Relaxed structures: Ti3Y on amorphous Al2O3

The learned potential PET-MAD made the oxide and the electrode by melting and quenching. DFT then relaxed the atoms toward forces of 0.1 eV/Å.

A periodic stack of oxide and electrode (Al58O87Ti42Y14), relaxed in r2SCAN:
201
Lattice="10.5 0 0 0 10.5 0 0 0 27.564" pbc="T T T"
O 9 2.313 0.234
O 4.667 10.12 0.292
Al 1.792 2.889 0.445
O 6.613 6.546 0.435
O 1.011 6.574 0.375
O 8.982 8.231 0.453
Al 8.592 10.044 0.527
O 3.602 2.447 0.6
O 9.237 5.667 0.552
Al 4.927 1.25 0.67
O 0.379 3.812 1.125
Al 5.313 5.573 1.128
O 2.133 9.257 1.194
Al 7.574 7.679 1.363
O 1.29 1.338 1.453
O 3.679 6.077 1.521
O 7.072 9.311 1.563
Al 0.157 5.47 1.71
Al 9.281 2.229 2.005
O 8.711 0.523 2.052
O 5.948 1.379 2.118
O 7.957 3.358 2.552
O 5.95 4.886 2.588
Al 7.063 0.049 2.828
O 1.343 6.035 2.917
Al 2.416 9.322 2.904
O 7.622 6.969 2.982
Al 7.859 5.098 3.098
Al 3.003 6.287 3.124
Al 1.281 1.122 3.234
O 9.602 5.333 3.241
Al 6.494 2.605 3.28
O 10.365 2.258 3.434
O 3.085 0.344 3.505
O 0.822 9.865 3.514
O 3.205 7.953 3.768
O 7.326 1.319 4.239
O 6.417 9.46 4.219
Al 5.377 5.01 4.315
O 5.255 3.196 4.429
Al 0.287 6.009 4.367
Al 6.974 7.776 4.432
O 3.567 5.301 4.452
O 5.541 6.775 4.715
O 7.247 4.793 4.764
O 1.721 1.887 4.952
Al 0.292 2.941 5.031
O 0.285 7.537 5.081
Al 0.503 9.239 5.145
Al 2.925 0.621 5.262
O 0.907 4.604 5.317
Al 4.038 7.51 5.354
Al 8.421 1.009 5.576
O 9.561 10.174 5.592
O 9.147 2.68 5.849
O 4.584 0.934 5.915
O 7.916 7.873 5.915
Al 5.844 10.097 5.86
Al 4.956 2.69 6.111
O 1.952 9.873 6.057
Al 7.84 3.907 6.165
Al 2.535 4.957 6.301
O 4.85 8.725 6.385
O 3.122 6.681 6.611
O 7.361 0.046 6.722
O 3.677 3.654 6.81
O 6.452 3.148 6.912
Al 8.797 9.228 7.083
O 8.352 5.175 7.253
Al 7.641 6.784 7.269
O 6.013 6.581 7.848
Al 4.651 7.822 8.086
Y 1.456 10.042 8.287
O 8.336 7.946 8.397
Y 10.183 4.721 8.569
Ti 2.17 6.623 8.583
Ti 2.75 3.902 8.906
Y 6.056 4.479 8.871
Ti 10.133 7.914 9.525
Y 8.54 1.074 9.638
Y 4.443 0.653 10.211
Y 6.932 7.965 10.257
Ti 3.419 8.411 10.318
Ti 0.736 2.571 10.634
Ti 4.037 5.879 10.809
Ti 1.424 5.175 10.938
Ti 8.645 3.741 11.282
Ti 1.613 0.018 11.352
Ti 6.185 2.687 11.409
Ti 3.459 3.34 11.51
Ti 9.496 9.345 11.697
Ti 9.371 6.474 11.893
Ti 1.288 7.865 11.893
Ti 6.599 5.29 12.103
Ti 6.84 0.014 12.447
Ti 9.579 1.469 12.599
Ti 3.452 9.486 12.983
Ti 5.302 7.519 13.066
Ti 1.822 2.022 13.241
Ti 4.655 1.53 13.35
Ti 10.307 4.107 13.457
Y 2.725 5.674 13.656
Ti 7.984 8.205 13.762
Ti 7.45 2.67 13.862
Ti 0.852 9.917 14.002
Ti 5.227 4.148 14.201
Ti 8.013 5.41 14.537
Ti 8.486 0.215 14.795
Ti 5.838 9.485 14.915
Y 0.051 7.135 15.092
Ti 0.368 1.757 15.426
Ti 3.376 8.17 15.442
Ti 3.067 2.864 15.604
Ti 5.831 6.812 15.739
Ti 2.785 0.304 15.922
Ti 5.689 1.657 15.851
Ti 8.95 3.332 16.088
Ti 0.915 4.433 16.191
Ti 3.782 5.266 16.403
Ti 7.971 8.637 16.535
Ti 6.512 4.341 16.616
Ti 10.398 9.979 16.673
Ti 8.06 0.877 17.381
Y 5.22 9.191 18.035
Y 1.717 7.282 18.195
Y 8.873 5.707 18.397
Y 0.218 2.284 18.51
Al 5.398 6.064 18.615
Y 4.846 2.898 18.713
Y 9.111 9.267 19.496
O 5.284 7.576 19.621
O 4.695 4.814 19.79
O 0.003 7.529 19.827
O 2.412 6.31 20.088
Al 8.062 1.97 20.187
O 6.295 2.497 20.261
O 8.521 5.564 20.732
O 7.603 8.333 20.715
Al 3.604 5.356 21.01
Al 1.022 6.788 21.035
Al 9.556 4.193 21.296
Al 5.745 8.019 21.302
O 0.524 5.219 21.669
Al 8.224 7.002 21.662
O 5.089 9.509 21.888
Al 6.226 2.815 21.976
O 4.307 6.635 22.047
O 7.761 1.892 22.164
O 2.968 4.152 22.285
O 1.583 7.72 22.42
O 6.738 7.144 22.68
O 4.925 1.933 22.841
O 6.149 4.308 22.787
O 9.609 3.702 23.028
O 9.33 7.27 23.026
Al 4.638 0.121 23.065
Al 1.281 4.538 23.127
Al 3.062 6.987 23.321
Al 3.259 2.625 23.454
Al 5.851 5.828 23.481
O 2.977 0.653 23.592
Al 8.65 2.366 23.611
Al 0.415 7.445 23.888
O 1.594 3.006 23.969
O 1.618 6.029 24.11
O 3.398 8.513 24.286
O 0.603 9.246 24.402
O 4.426 6.204 24.484
Al 8.252 7.418 24.483
O 5.577 0.231 24.617
O 9.825 1.319 24.588
Al 2.267 9.858 24.574
O 8.241 9.234 24.789
Al 5.615 1.99 24.876
O 7.354 2.33 24.863
O 7.136 6.078 24.942
O 4.143 2.975 25.012
Al 9.754 10.13 25.209
Al 0.481 2.587 25.252
Al 4.487 7.647 25.431
O 9.804 7.165 25.461
Al 6.726 9.807 25.601
O 10.223 3.992 25.829
O 5.976 8.307 25.858
O 2.348 10.017 26.329
Al 6.765 5.454 26.532
O 1.339 1.875 26.604
Al 7.54 2.219 26.715
Al 4.103 3.466 26.729
O 7.547 0.324 26.81
O 5.687 2.142 26.808
O 7.65 4.037 26.87
O 3.476 7.482 26.868
O 10.119 10.219 26.983
O 2.566 4.381 27.101
O 5.139 4.863 27.078
Al 9.98 7.032 27.186
Al 9.408 4.023 27.323
Al 1.213 0.29 27.531
Al 3.333 9.15 27.513
Al 2.631 6.071 27.552

A periodic stack of oxide and electrode (Al58O87Ti42Y14), relaxed in r2SCAN:
201
Lattice="10.5 0 0 0 10.5 0 0 0 26.6039" pbc="T T T"
O 2.504 1.867 0.133
O 6.905 7.421 0.456
O 2.37 9.915 0.491
Al 8.288 1.396 0.679
Al 2.252 8.124 0.818
Al 7.054 3.951 0.933
O 4.201 8.048 0.865
O 0.575 3.097 1.078
O 5.204 3.577 1.111
Al 10.466 9.989 1.051
Al 1.642 4.5 1.184
Al 2.458 0.863 1.551
O 0.515 8.346 1.64
O 8.369 3.022 1.686
O 0.174 5.32 1.924
O 8.991 0.261 2.007
Al 9.89 3.694 2.196
O 2.525 6.934 2.181
Al 7.22 7.004 2.178
O 6.953 5.219 2.32
O 0.961 0.463 2.354
O 2.808 4.302 2.475
Al 4.264 3.34 2.589
O 3.7 1.563 2.73
Al 0.153 6.948 2.661
Al 4.159 7.762 2.675
O 8.827 7.205 2.969
O 6.019 8.058 2.973
Al 10.054 0.841 3.359
O 10.082 2.614 3.599
Al 2.598 5.627 3.671
O 3.705 9.267 3.675
Al 4.15 0.47 4.035
Al 6.914 4.492 4.035
O 4.117 6.502 4.011
O 5.173 3.81 4.051
O 1.067 6.442 4.176
O 8.89 4.99 4.347
O 5.923 0.353 4.43
Al 6.264 9.066 4.432
Al 8.486 6.761 4.734
O 9.878 0.093 4.925
O 7.55 2.937 4.86
Al 9.291 3.417 4.955
O 2.577 4.313 5.008
O 6.797 6.049 4.988
O 7.786 8.567 5.067
Al 5.168 6.555 5.429
O 3.388 0.315 5.641
Al 6.528 1.676 5.593
Al 3.459 9.024 5.569
O 9.849 7.458 5.733
O 5.143 8.343 5.67
Al 9.297 9.167 5.754
Al 4.092 3.813 5.869
Al 1.007 6.869 5.908
O 10.446 3.102 6.207
O 5.04 2.345 6.28
O 2.349 7.939 6.287
Al 1.48 3.956 6.406
O 4.562 5.396 6.579
O 7.395 1.099 6.979
O 1.355 5.588 7.054
O 2.773 2.968 7.151
Al 3.775 1.2 7.261
Y 9.642 1.242 7.349
O 9.165 9.616 7.404
Y 7.063 9.491 8.126
Y 3.305 6.548 8.26
Y 7.252 5.634 8.732
Y 6.347 2.139 8.936
Y 2.17 2.504 9.505
Al 9.364 3.45 9.554
Ti 4.344 10.224 9.677
Y 1.326 9.403 10.288
Ti 9.296 0.875 10.419
Ti 5.671 7.496 10.468
Ti 4.935 4.791 10.686
Y 0.391 5.723 10.684
Ti 8.326 8.175 10.945
Ti 6.76 0.071 11.318
Ti 4.406 1.731 11.546
Ti 3.119 7.019 11.575
Ti 7.937 2.68 11.672
Ti 7.664 5.526 11.7
Ti 0.227 2.685 12.127
Ti 2.871 4.083 12.198
Ti 4.026 9.653 12.497
Ti 9.505 10.203 12.62
Ti 1.865 0.753 12.659
Ti 5.911 3.347 13.018
Ti 6.517 8.441 13.037
Ti 5.055 5.803 13.076
Ti 9.705 7.209 13.152
Ti 9.556 4.517 13.735
Ti 1.526 8.67 13.758
Ti 6.071 0.617 13.976
Ti 1.767 5.833 14.043
Ti 3.657 2.299 14.104
Ti 8.771 1.85 14.162
Ti 4.088 7.711 14.315
Ti 7.522 6.425 14.369
Ti 1.203 3.017 14.82
Ti 0.343 0.401 14.905
Ti 8.514 9.082 14.891
Ti 7.218 3.92 15.252
Ti 3.091 10.284 15.296
Ti 4.083 4.789 15.522
Ti 9.816 6.234 15.839
Ti 5.869 9.198 15.937
Ti 9.659 3.355 16.439
Ti 5.896 6.583 16.406
Ti 3.22 7.271 16.592
Ti 1.659 4.963 16.695
Y 5.12 2.019 16.758
Y 8.144 0.726 17.095
Y 0.656 8.872 17.095
Ti 8.118 8.012 17.49
Y 1.935 1.901 17.846
Al 3.452 9.707 18.028
Y 7.544 4.771 18.146
Ti 4.068 5.49 18.33
Ti 5.623 8.076 18.483
O 4.819 1.838 18.91
O 1.9 10.119 19.012
O 7.466 0.646 19.302
Y 0.566 5.743 19.307
O 7.607 8.417 19.545
Al 9.163 2.484 19.732
Al 5.801 0.689 19.82
O 4.85 9.673 19.824
O 4.782 4.354 19.947
Al 8.648 9.928 19.931
O 10.038 0.925 19.96
O 2.473 2.322 20.032
O 10.377 3.777 20.149
Al 8.332 6.932 20.301
O 5.076 7.035 20.292
Al 4.217 2.688 20.41
Al 0.815 10.291 20.364
O 10.192 8.928 20.708
Al 1.409 3.376 20.877
O 7.364 5.277 20.881
Al 5.619 5.52 20.932
O 2.096 5.005 21.082
Al 4.654 8.5 21.112
O 5.479 1.604 21.322
O 8.364 2.61 21.556
O 8.274 10.191 21.695
O 8.241 7.484 22.038
O 1.265 0.068 22.112
Al 8.301 4.311 22.091
O 3.838 3.159 22.204
O 3.266 8.636 22.162
Al 3.298 4.816 22.366
Al 9.385 8.836 22.371
O 1 2.88 22.529
O 5.693 8.792 22.52
Al 8.02 1.173 22.591
O 4.934 5.538 22.588
O 9.72 4.916 22.994
Al 1.856 9.153 23.03
Al 5.015 2.037 23.063
Al 0.644 1.317 23.203
Al 7.111 8.096 23.287
O 0.371 8.299 23.406
Al 0.732 4.27 23.574
Al 4.346 9.417 23.602
O 4.086 0.679 23.682
O 9.471 0.962 23.69
O 6.632 1.205 23.729
O 7.415 4.389 23.651
O 2.228 5.246 23.742
O 8.407 9.065 24.015
Al 5.781 5.149 24.173
O 6.787 6.79 24.45
O 2.771 9.354 24.525
O 5.068 3.478 24.593
O 1.47 1.263 24.705
Al 8.928 4.652 24.715
O 10.428 3.631 25.047
O 5.494 9.112 25.029
Al 0.21 7.757 25.129
Al 9.123 10.355 25.133
O 9.505 6.46 25.243
Al 6.195 0.284 25.261
Al 2.817 5.874 25.333
O 4.551 6.255 25.294
Al 2.976 0.497 25.451
Al 7.878 6.666 25.833
O 1.755 7.231 25.88
O 10.185 9.197 25.993
O 4.758 0.956 26.081
Al 0.791 2.3 26.091
Al 5.287 7.707 26.136
O 7.673 0.037 26.161
Al 5.195 2.659 26.171
O 7.784 4.934 26.2
O 2.411 4.576 26.308
O 9.918 1.117 26.421
O 6.959 2.411 26.466

A periodic stack of oxide and electrode (Al58O87Ti42Y14), relaxed in r2SCAN:
201
Lattice="10.5 0 0 0 10.5 0 0 0 27.0062" pbc="T T T"
O 2.906 6.442 0.079
O 8.479 8.236 0.273
O 6.438 10.466 0.383
O 0.897 1.569 0.561
O 8.431 2.128 0.736
O 5.845 7.406 0.93
Al 6.87 8.823 0.945
Al 6.681 5.876 1.078
Al 9.647 7.151 1.107
Al 2.514 1.434 1.188
Al 10.021 2.014 1.519
Al 2.023 8.877 1.515
O 5.226 4.928 1.6
Al 7.369 0.938 1.758
Al 3.826 6.24 1.817
O 3.205 2.886 1.943
O 0.589 7.856 1.972
O 8.187 6.418 2.056
O 6.115 2.046 2.23
O 2.198 0.016 2.273
Al 4.957 3.294 2.371
O 3.25 7.964 2.365
O 2.341 5.347 2.531
O 7.211 9.617 2.527
O 9.177 0.931 2.673
O 0.234 3.228 2.66
Al 2.022 3.624 3.126
Al 1.328 6.65 3.216
O 10.292 5.905 3.572
Al 8.612 6.294 3.737
O 4.464 6.387 3.718
Al 2.147 0.389 4.02
O 4.764 3.663 4.115
Al 3.848 8.042 4.149
O 2.578 2.082 4.23
Al 10.059 4.029 4.159
Al 7.164 9.187 4.216
Al 9.499 0.876 4.37
O 8.389 4.715 4.523
O 8.279 7.785 4.643
O 1.266 4.272 4.696
O 2.044 7.433 4.656
O 3.349 9.788 4.674
O 0.555 0.04 4.816
O 5.613 8.57 4.822
O 7.93 0.2 4.966
Al 4.783 5.228 4.979
O 9.724 2.447 5.189
O 5.294 1.221 5.39
Al 3.968 2.512 5.359
O 6.208 5.833 5.865
Al 6.944 1.407 5.963
Al 4.177 10.492 6.094
O 3.649 4.226 6.197
Al 7.633 4.777 6.176
Al 1.89 4.468 6.261
O 7.006 3.13 6.378
Al 1.639 7.577 6.375
Al 8.749 7.637 6.397
Al 5.56 7.655 6.485
O 10.376 8.336 6.471
Al 0.674 9.956 6.543
O 3.21 1.374 6.709
Al 9.98 2.488 7.028
O 8.811 5.961 6.961
O 1.628 5.985 7.124
O 2.163 9.147 7.079
O 7.252 8.248 7.177
O 1.041 3.38 7.329
O 5.04 9.537 7.273
O 7.367 0.732 7.549
O 0.114 0.809 7.488
Al 6.577 9.791 8.301
Y 3.868 5.519 8.362
Y 2.215 1.876 8.671
Y 7.276 2.795 8.691
Y 10.449 5.063 8.673
Y 3.579 9.185 9.055
Y 7.509 7.025 9.338
Y 9.37 0.46 9.453
Ti 5.025 2.238 10.436
Ti 5.691 4.905 10.623
Ti 0.91 8.334 10.621
Ti 4.812 7.225 10.916
Ti 3.212 3.743 11.15
Ti 8.24 4.325 11.173
Y 6.289 9.964 11.336
Ti 2.273 6.164 11.351
Ti 9.947 6.127 11.607
Ti 8.97 8.68 11.6
Ti 0.428 3.392 11.748
Ti 0.325 0.108 12.151
Y 3.214 0.801 12.346
Ti 8.714 1.782 12.421
Ti 7.087 6.548 12.414
Ti 3.214 8.39 12.782
Y 6.086 3.141 13.099
Ti 4.348 5.838 13.232
Ti 0.453 8.04 13.316
Ti 9.151 4.255 13.748
Ti 1.228 5.339 13.758
Ti 3.007 3.449 13.926
Ti 8.839 10.043 14.033
Ti 0.345 2.112 14.217
Ti 5.744 7.992 14.295
Ti 6.041 0.406 14.419
Ti 8.633 7.194 14.542
Ti 1.298 9.936 15.009
Ti 2.807 7.315 15.247
Ti 6.625 5.477 15.367
Ti 8.043 1.779 15.524
Ti 4.059 9.661 15.61
Ti 2.874 1.548 15.705
Ti 5.289 2.777 15.879
Ti 3.958 5.038 16.128
Ti 0.247 6.437 16.142
Ti 1.296 4.037 16.32
Ti 7.216 9.287 16.295
Ti 9.716 8.967 16.372
Ti 8.89 4.212 16.684
Ti 4.93 7.545 17.033
Ti 8.211 6.825 17.265
Y 0.142 1.408 17.41
Ti 3.281 3.129 17.908
Y 5.796 0.819 18.022
Y 2.059 9.056 17.991
Ti 2.714 5.897 18.186
Y 6.138 4.513 18.379
Ti 10.454 5.242 18.53
Al 8.592 9.892 18.921
Al 8.538 2.625 19.221
O 9.498 1.039 19.513
O 1.87 0.15 19.589
O 6.75 2.596 19.713
O 7.019 10.198 19.724
O 3.372 5.738 20.122
O 9.622 6.169 20.124
O 9.9 9.169 20.07
O 4.643 0.705 20.242
Al 3.433 7.542 20.355
Al 0.319 0.146 20.512
O 3.52 2.978 20.543
O 6.752 5.451 20.483
O 5.175 8.107 20.503
Al 2.863 1.209 20.646
Al 5.31 2.352 20.669
O 9.173 3.429 20.802
Al 8.431 5.059 20.827
Al 5.724 9.793 20.813
Al 9.519 7.732 20.974
O 1.072 1.77 21.183
Al 6.406 7.043 21.187
Al 2.944 4.555 21.327
O 7.876 7.88 21.425
Al 0.152 3.146 21.68
O 1.148 4.622 21.881
O 3.043 7.576 22.167
O 0.796 10.029 22.24
O 0.207 7.398 22.34
O 3.067 0.898 22.424
O 5.537 2.373 22.408
O 8.767 5.401 22.579
O 5.502 10.015 22.55
O 4.001 4.886 22.728
Al 1.579 8.471 22.735
Al 0.033 5.746 22.884
O 5.907 6.819 22.884
Al 1.38 1.044 23.018
Al 4.63 1.03 23.297
O 0.243 2.498 23.356
Al 4.046 6.628 23.43
Al 5.115 3.707 23.565
Al 7.321 5.959 23.654
O 6.462 4.567 24.178
Al 5.663 9.166 24.156
O 3.976 2.564 24.322
O 2.014 8.761 24.386
O 0.206 5.196 24.554
O 2.632 6.259 24.639
O 4.526 7.9 24.709
O 4.939 0.166 24.843
O 1.655 0.948 24.829
Al 0.222 3.398 24.85
O 7.196 9.065 24.827
O 8.416 6.675 24.902
O 10.064 9.352 25.404
Al 2.788 2.179 25.52
Al 8.617 8.447 25.466
Al 1.179 9.83 25.5
O 9.173 3.551 25.6
Al 3.018 7.766 25.655
O 1.747 3.632 25.792
Al 9.138 5.363 25.868
Al 1.725 5.49 25.983
O 6.234 2.43 26.052
Al 5.404 0.973 26.346
Al 7.678 3.166 26.522
O 3.649 1.354 26.846
O 2.224 9.093 26.797
O 7.655 4.938 26.944
O 10.427 6.025 26.934

A periodic stack of oxide and electrode (Al58O87Ti42Y14), relaxed in r2SCAN:
201
Lattice="10.5 0 0 0 10.5 0 0 0 26.4753" pbc="T T T"
O 8.347 0.443 0.091
Al 2.258 3.982 0.063
Al 7.62 7.1 0.068
Al 5.007 5.385 0.44
O 4.591 0.143 0.464
O 5.314 2.454 0.765
O 3.272 5.214 0.832
O 3.674 8.362 1.015
Al 2.907 10.037 1.037
Al 6.895 3.118 1.125
Al 2.067 7.504 1.132
O 0.648 6.161 1.271
Al 0.792 1.938 1.389
O 1.391 3.572 1.555
O 6.26 4.718 1.58
O 7.333 7.918 1.56
Al 5.402 8.096 1.552
O 1.374 9.122 1.642
Al 8.573 0.604 1.847
O 2.327 1.109 1.839
Al 5.482 0.879 1.869
O 7.185 1.636 2.156
Al 2.137 5.055 2.488
O 10.081 1.407 2.553
O 5.693 9.638 2.554
O 8.935 9.581 2.578
Al 10.081 5.927 2.794
O 2.521 6.814 2.79
O 5.229 6.878 2.866
Al 0.156 9.16 2.858
O 8.296 5.943 2.981
Al 8.329 7.891 3.031
Al 3.005 2.152 3.128
Al 6.515 5.666 3.07
O 3.331 3.911 3.232
O 4.63 1.516 3.36
O 10.099 7.585 3.42
O 0.76 5.057 3.767
Al 3.404 7.354 4.233
Al 6.022 9.148 4.237
Al 0.203 1.136 4.297
O 1.793 1.902 4.395
O 0.401 9.903 4.389
O 5.875 4.793 4.5
O 7.354 7.996 4.509
Al 4.155 4.437 4.694
O 4.636 8.452 4.999
O 6.429 0.111 5.064
Al 5.171 1.496 5.117
O 3.149 5.804 5.139
O 2.272 8.49 5.133
O 6.782 2.442 5.353
Al 1.367 5.365 5.446
O 9.491 1.402 5.502
Al 7.782 1.037 5.748
O 4.115 3.018 5.746
Al 0.579 8.52 5.695
O 3.772 0.586 5.843
Al 6.886 4.127 5.864
O 7.978 5.489 6.047
Al 2.498 2.073 6.119
Al 3.504 9.364 6.083
Al 7.332 7.163 6.205
O 1.512 3.816 6.298
O 0.706 6.779 6.282
O 10.167 9.377 6.928
O 1.358 1.062 7.025
Al 10.066 0.739 7.291
O 8.077 0.516 7.388
O 6.563 3.782 7.571
O 3.323 8.635 7.686
Al 0.779 3.867 8.004
Y 4.456 4.007 8.241
Y 8.182 5.19 8.394
Y 1.781 6.824 8.524
Y 8.523 9.013 8.54
Y 5.239 7.642 8.742
Ti 1.62 1.47 9.021
Y 7.139 1.883 8.957
Ti 2.829 9.641 9.344
Ti 9.857 2.638 9.859
Ti 4.122 1.481 9.967
Ti 2.034 3.925 10.341
Ti 10.274 10.33 10.635
Ti 6.081 9.892 10.846
Ti 4.481 5.383 11.034
Ti 7.151 7.153 11.052
Ti 7.192 4.308 11.261
Y 10.001 5.623 11.269
Ti 1.387 8.105 11.448
Ti 2.181 0.521 11.546
Ti 3.894 8.678 11.619
Ti 7.972 0.884 11.984
Ti 5.381 2.355 12.05
Ti 10.406 1.956 12.353
Ti 2.646 3.002 12.747
Ti 8.792 8.655 12.711
Ti 2.718 5.802 12.941
Ti 5.367 7.296 13.207
Ti 0.474 9.973 13.342
Ti 5.386 4.59 13.516
Ti 7.926 3.175 13.555
Ti 8.016 5.963 13.608
Ti 6.567 9.796 13.679
Ti 3.677 0.446 13.879
Ti 0.149 4.163 13.896
Ti 2.585 8.228 14.003
Ti 0.312 6.75 14.104
Ti 5.99 1.709 14.764
Ti 1.183 1.781 14.761
Ti 8.915 0.941 14.877
Ti 3.691 3.007 15.168
Ti 9.567 8.634 15.405
Ti 4.751 8.989 15.444
Ti 1.988 4.981 15.624
Ti 4.161 6.417 15.586
Ti 6.6 4.373 15.685
Ti 6.836 7.27 15.675
Ti 1.754 9.861 15.949
Ti 7.362 9.745 16.421
Y 9.369 5.068 16.657
Y 3.973 0.824 17.274
Ti 10.011 10.431 17.336
Y 7.284 1.932 17.7
Y 1.278 2.592 17.788
Y 4.61 4.281 17.91
Y 1.312 7.345 17.888
Al 8.552 7.962 18.049
Y 5.2 7.992 18.252
O 9.693 6.425 18.421
O 0.013 0.687 19.181
O 2.732 1.079 19.215
Al 1.553 10.28 19.537
O 8.129 2.421 19.747
O 1.693 8.516 19.777
Al 3.999 2.144 19.937
O 0.377 3.314 19.874
O 8.552 7.997 19.911
Al 9.773 1.982 20.13
O 5.485 3.76 20.184
Al 9.436 6.418 20.231
O 5.873 7.929 20.29
O 3.012 3.686 20.532
O 0.839 6.169 20.571
Al 7.176 3.572 20.674
Al 1.392 4.43 20.764
O 8.141 5.055 20.798
Al 7.313 8.723 20.95
O 3.527 6.234 21.202
Al 2.256 7.543 21.177
Al 4.375 4.664 21.274
O 1.731 0.116 21.443
O 3.732 8.643 21.486
O 7.406 10.308 21.537
O 4.301 1.257 21.607
Al 4.973 7.313 21.748
O 9.707 1.425 21.838
O 5.841 5.649 21.913
O 9.265 6.772 22.02
Al 3.394 10.251 22.018
O 6.904 2.52 22.224
Al 7.618 6.077 22.26
Al 8.024 1.111 22.405
O 0.972 4.646 22.503
O 6.916 7.822 22.543
Al 0.642 0.773 22.637
Al 5.208 2.228 22.776
Al 0.26 6.329 22.77
O 4.523 3.851 22.914
O 1.472 7.657 22.877
O 1.325 2.112 23.64
O 3.353 9.785 23.728
Al 5.427 5.202 23.768
O 4.883 6.941 23.791
Al 0.632 3.739 23.944
O 7.276 5.318 23.935
O 0.667 10.226 24.064
O 8.243 0.81 24.157
Al 6.253 7.975 24.211
O 9.473 3.287 24.33
O 9.979 5.894 24.299
O 4.942 1.547 24.411
Al 1.79 8.812 24.354
O 5.91 9.629 24.77
Al 8.593 4.722 25.001
Al 1.518 1.112 25.127
Al 4.342 10.415 25.12
O 7.829 8.223 25.188
Al 7.629 10.014 25.229
O 5.045 4.415 25.406
O 1.186 4.638 25.402
Al 8.96 1.922 25.464
Al 4.582 2.697 25.684
O 1.431 7.591 25.747
O 2.83 2.499 25.82
O 2.45 10.27 25.816
Al 0.241 6.182 25.9
O 0.189 1.674 26.22
O 7.958 3.249 26.21
O 8.855 5.867 26.418
O 5.789 6.913 26.458
